Relaxed crystal structures

AgMg3Te4 (P-43m), relaxed in r2SCAN:
{"group": "P-43m", "cell": {"a": 6.44}, "sites": [["Ag", "1a", 0, 0, 0], ["Mg", "3c", 0, 0.5, 0.5], ["Te", "4e", 0.2496, 0.2496, 0.2496]]}

AgMg2InTe4 (P-42m), relaxed in r2SCAN:
{"group": "P-42m", "cell": {"a": 6.515, "c": 6.393}, "sites": [["Ag", "1a", 0, 0, 0], ["In", "1d", 0.5, 0.5, 0], ["Mg", "2f", 0.5, 0, 0.5], ["Te", "4n", 0.2481, 0.2481, 0.2513]]}

Ag3Mg7Al2Te12 (I-42m), relaxed in r2SCAN:
{"group": "I-42m", "cell": {"a": 6.395, "c": 38.297}, "sites": [["Ag", "2a", 0, 0, 0], ["Ag", "4e", 0, 0, 0.331], ["Al", "4e", 0, 0, 0.1671], ["Mg", "2b", 0, 0, 0.5], ["Mg", "4d", 0, 0.5, 0.25], ["Mg", "8h", 0, 0.5, 0.0853], ["Te", "8i", 0.2515, 0.2515, 0.0432], ["Te", "8i", 0.2358, 0.2358, 0.2076], ["Te", "8i", 0.259, 0.259, 0.3713]]}

Ag3Mg6ZnAl2Te12 (I-42m), relaxed in r2SCAN:
{"group": "I-42m", "cell": {"a": 6.391, "c": 37.803}, "sites": [["Ag", "2a", 0, 0, 0], ["Ag", "4e", 0, 0, 0.3326], ["Al", "4e", 0, 0, 0.1662], ["Zn", "2b", 0, 0, 0.5], ["Mg", "4d", 0, 0.5, 0.25], ["Mg", "8h", 0, 0.5, 0.083], ["Te", "8i", 0.2604, 0.2604, 0.0404], ["Te", "8i", 0.2365, 0.2365, 0.207], ["Te", "8i", 0.2602, 0.2602, 0.3731]]}

Sr2Mg3AgAs4 (P3m1), relaxed in r2SCAN:
{"group": "P3m1", "cell": {"a": 4.383, "c": 14.87}, "sites": [["Sr", "1a", 0, 0, 0], ["Sr", "1a", 0, 0, 0.5023], ["As", "1b", "1/3", "2/3", 0.1325], ["Mg", "1b", "1/3", "2/3", 0.3157], ["Mg", "1c", "2/3", "1/3", 0.1869], ["As", "1c", "2/3", "1/3", 0.3695], ["As", "1b", "1/3", "2/3", 0.6314], ["Ag", "1b", "1/3", "2/3", 0.8178], ["Mg", "1c", "2/3", "1/3", 0.692], ["As", "1c", "2/3", "1/3", 0.8709]]}

KBaMg2AgAs3 (P63mc), relaxed in PBEsol:
{"group": "P6_3mc", "cell": {"a": 4.404, "c": 25.488}, "sites": [["K", "2a", 0, 0, 0.4007], ["Ba", "2a", 0, 0, 0.094], ["Ag", "2b", "1/3", "2/3", 0.4971], ["As", "2b", "1/3", "2/3", 0.0043], ["As", "2b", "1/3", "2/3", 0.6749], ["As", "2b", "1/3", "2/3", 0.3141], ["Mg", "2b", "1/3", "2/3", 0.2091], ["Mg", "2b", "1/3", "2/3", 0.784]]}

Ag4Mg8ZnAl3Te16 (P-4m2), relaxed in r2SCAN:
{"group": "P-4m2", "cell": {"a": 9.053, "c": 12.571}, "sites": [["Zn", "1a", 0, 0, 0], ["Al", "1b", 0.5, 0.5, 0], ["Al", "2g", 0, 0.5, 0.4995], ["Ag", "2g", 0, 0.5, -0.0055], ["Ag", "1c", 0.5, 0.5, 0.5], ["Ag", "1d", 0, 0, 0.5], ["Mg", "8l", 0.2512, 0.2485, 0.2494], ["Te", "4j", 0.2379, 0, 0.1223], ["Te", "4k", 0.261, 0.5, 0.1197], ["Te", "4j", 0.2623, 0, 0.621], ["Te", "4k", 0.2385, 0.5, 0.6192]]}

Ag4Mg8Al3CrTe16 (P-4m2), relaxed in r2SCAN:
{"group": "P-4m2", "cell": {"a": 9.12, "c": 12.413}, "sites": [["Cr", "1a", 0, 0, 0], ["Al", "1b", 0.5, 0.5, 0], ["Al", "2g", 0, 0.5, 0.4976], ["Ag", "2g", 0, 0.5, 0.0024], ["Ag", "1c", 0.5, 0.5, 0.5], ["Ag", "1d", 0, 0, 0.5], ["Mg", "8l", 0.2519, 0.2481, 0.2494], ["Te", "4j", 0.2422, 0, 0.1178], ["Te", "4k", 0.2639, 0.5, 0.1217], ["Te", "4j", 0.2618, 0, 0.6225], ["Te", "4k", 0.2367, 0.5, 0.619]]}

Ag4Mg8ZnAl3Te16 (Pm), relaxed in r2SCAN:
{"group": "Pm", "cell": {"a": 10.718, "b": 8.98, "c": 10.728, "beta": 92.33}, "sites": [["Zn", "1a", 0.67, 0, 0.8373], ["Al", "1a", 0.1646, 0, 0.3387], ["Al", "1b", 0.0857, 0.5, 0.913], ["Al", "1b", 0.5889, 0.5, 0.4142], ["Ag", "1a", 0.0806, 0, 0.9269], ["Ag", "1a", 0.583, 0, 0.4231], ["Ag", "1b", 0.665, 0.5, 0.832], ["Ag", "1b", 0.1745, 0.5, 0.3319], ["Mg", "2c", 0.4167, 0.2502, 0.0868], ["Mg", "2c", 0.9151, 0.2452, 0.5879], ["Mg", "2c", 0.3384, 0.2527, 0.668], ["Mg", "2c", 0.8401, 0.2498, 0.1664], ["Te", "1a", 0.8418, 0, 0.0182], ["Te", "1a", 0.3409, 0, 0.5166], ["Te", "1a", 0.7641, 0, 0.6155], ["Te", "1a", 0.266, 0, 0.1195], ["Te", "2c", 0.525, 0.2396, 0.8555], ["Te", "2c", 0.0282, 0.242, 0.3563], ["Te", "1b", 0.2631, 0.5, 0.0902], ["Te", "1b", 0.7654, 0.5, 0.5924], ["Te", "1b", 0.8654, 0.5, 0.0125], ["Te", "1b", 0.3687, 0.5, 0.5138], ["Te", "2c", 0.1042, 0.258, 0.7771], ["Te", "2c", 0.6059, 0.2596, 0.2763]]}

Ag4Mg8ZnAl3Te16 (P1), relaxed in r2SCAN:
{"group": "P1", "cell": {"a": 9.044, "b": 9.045, "c": 12.596, "alpha": 89.97, "beta": 89.94, "gamma": 89.9}, "sites": [["Mg", "1a", 0, 0, 0], ["Al", "1a", 0.4972, 0.4934, 0.001], ["Al", "1a", 0.0022, 0.4955, 0.4946], ["Al", "1a", 0.4953, -0.0009, 0.498], ["Ag", "1a", 0.0029, 0.4971, 0.9981], ["Ag", "1a", 0.4956, -0.004, 0.0033], ["Ag", "1a", 0.4997, 0.4948, 0.4972], ["Ag", "1a", -0.0018, 0.0002, 0.4969], ["Zn", "1a", 0.253, 0.246, 0.2505], ["Mg", "1a", 0.7464, 0.2469, 0.25], ["Mg", "1a", 0.2516, 0.747, 0.2501], ["Mg", "1a", 0.7453, 0.7463, 0.2501], ["Mg", "1a", 0.2488, 0.2503, 0.7472], ["Mg", "1a", 0.7485, 0.25, 0.7465], ["Mg", "1a", 0.2478, 0.744, 0.7478], ["Mg", "1a", 0.7479, 0.7437, 0.7468], ["Te", "1a", 0.2457, 0.0063, 0.1327], ["Te", "1a", 0.7509, -0.0033, 0.1272], ["Te", "1a", -0.0016, 0.2457, 0.8702], ["Te", "1a", -0.0019, 0.7508, 0.8721], ["Te", "1a", 0.2601, 0.4877, 0.1252], ["Te", "1a", 0.7376, 0.4965, 0.1191], ["Te", "1a", 0.4985, 0.257, 0.8785], ["Te", "1a", 0.4969, 0.7334, 0.8804], ["Te", "1a", 0.2591, -0.0028, 0.6197], ["Te", "1a", 0.7347, -0.0019, 0.6175], ["Te", "1a", 0.0083, 0.2586, 0.3718], ["Te", "1a", -0.0014, 0.7357, 0.3773], ["Te", "1a", 0.239, 0.4973, 0.6152], ["Te", "1a", 0.7617, 0.4959, 0.613], ["Te", "1a", 0.4906, 0.2376, 0.3766], ["Te", "1a", 0.498, 0.7582, 0.3818]]}
